Relaxed surfaces of NaIr2Si2 (P4/nmm)

Miller indices refer to the conventional cell with roughly a = 4.1 Å, c = 9.7 Å. A slab's termination, or an adsorbate's site, needn't be the most stable one. Unless it was free, the lattice is the bulk crystal's, which may come from another functional.

A (001) slab (8 Ir, 4 Na and 8 Si atoms), relaxed in r2SCAN with the first 11 atoms held:
20
Lattice="5.7149 0 0 0 5.7149 0 0 0 24.75" pbc="T T F"
Na 1.429 0 6.166
Si 4.286 0 7.383
Si 1.429 2.857 7.383
Ir 2.86 1.431 8.593
Ir 5.713 1.431 8.593
Ir 2.86 4.284 8.593
Ir 5.713 4.284 8.593
Si 1.429 0 9.838
Si 4.286 2.857 9.838
Na 4.286 0 11.025
Na 1.429 2.857 11.025
Ir 1.429 0 12.262
Ir 4.286 2.857 12.283
Si 0.013 1.416 13.552
Si 2.845 1.416 13.552
Si 0.013 4.299 13.552
Si 2.845 4.299 13.552
Ir 4.286 0 14.772
Ir 1.429 2.857 14.772
Na 4.286 2.857 16.126

A (001) slab with CO added as an adsorbate (1 C, 16 Ir, 8 Na, 1 O and 16 Si atoms), relaxed in r2SCAN with the first 22 atoms held:
42
Lattice="5.7149 5.7149 0 -5.7149 5.7149 0 0 0 24.75" pbc="T T F"
Na -4.286 5.715 6.166
Na 1.429 5.715 6.166
Si 1.429 2.857 7.383
Si -1.429 5.715 7.383
Si 4.286 5.715 7.383
Si 1.429 8.572 7.383
Ir -0.002 1.431 8.593
Ir -2.855 4.284 8.593
Ir -0.002 4.284 8.593
Ir 2.86 4.284 8.593
Ir -2.855 7.146 8.593
Ir -0.002 7.146 8.593
Ir 2.86 7.146 8.593
Ir -0.002 9.999 8.593
Si -1.429 2.857 9.838
Si -4.286 5.715 9.838
Si 1.429 5.715 9.838
Si -1.429 8.572 9.838
Na 1.429 2.857 11.025
Na -1.429 5.715 11.025
Na 4.286 5.715 11.025
Na 1.429 8.572 11.025
Ir -1.429 2.923 12.278
Ir -4.234 5.707 12.26
Ir 1.377 5.707 12.26
Ir -1.429 8.526 12.285
Si 0.044 1.455 13.464
Si 2.792 4.249 13.487
Si 2.813 7.17 13.464
Si 0.066 9.964 13.487
Si -2.844 4.325 13.634
Si -0.013 4.325 13.634
Si -2.845 7.099 13.615
Si -0.012 7.099 13.615
Ir 4.286 5.708 14.715
Ir 1.422 2.84 14.768
Ir 1.436 8.555 14.768
Ir -1.429 5.724 14.881
Na -1.429 2.815 16.139
Na -1.429 8.62 16.125
C 4.286 5.745 16.579
O 4.286 5.811 17.749
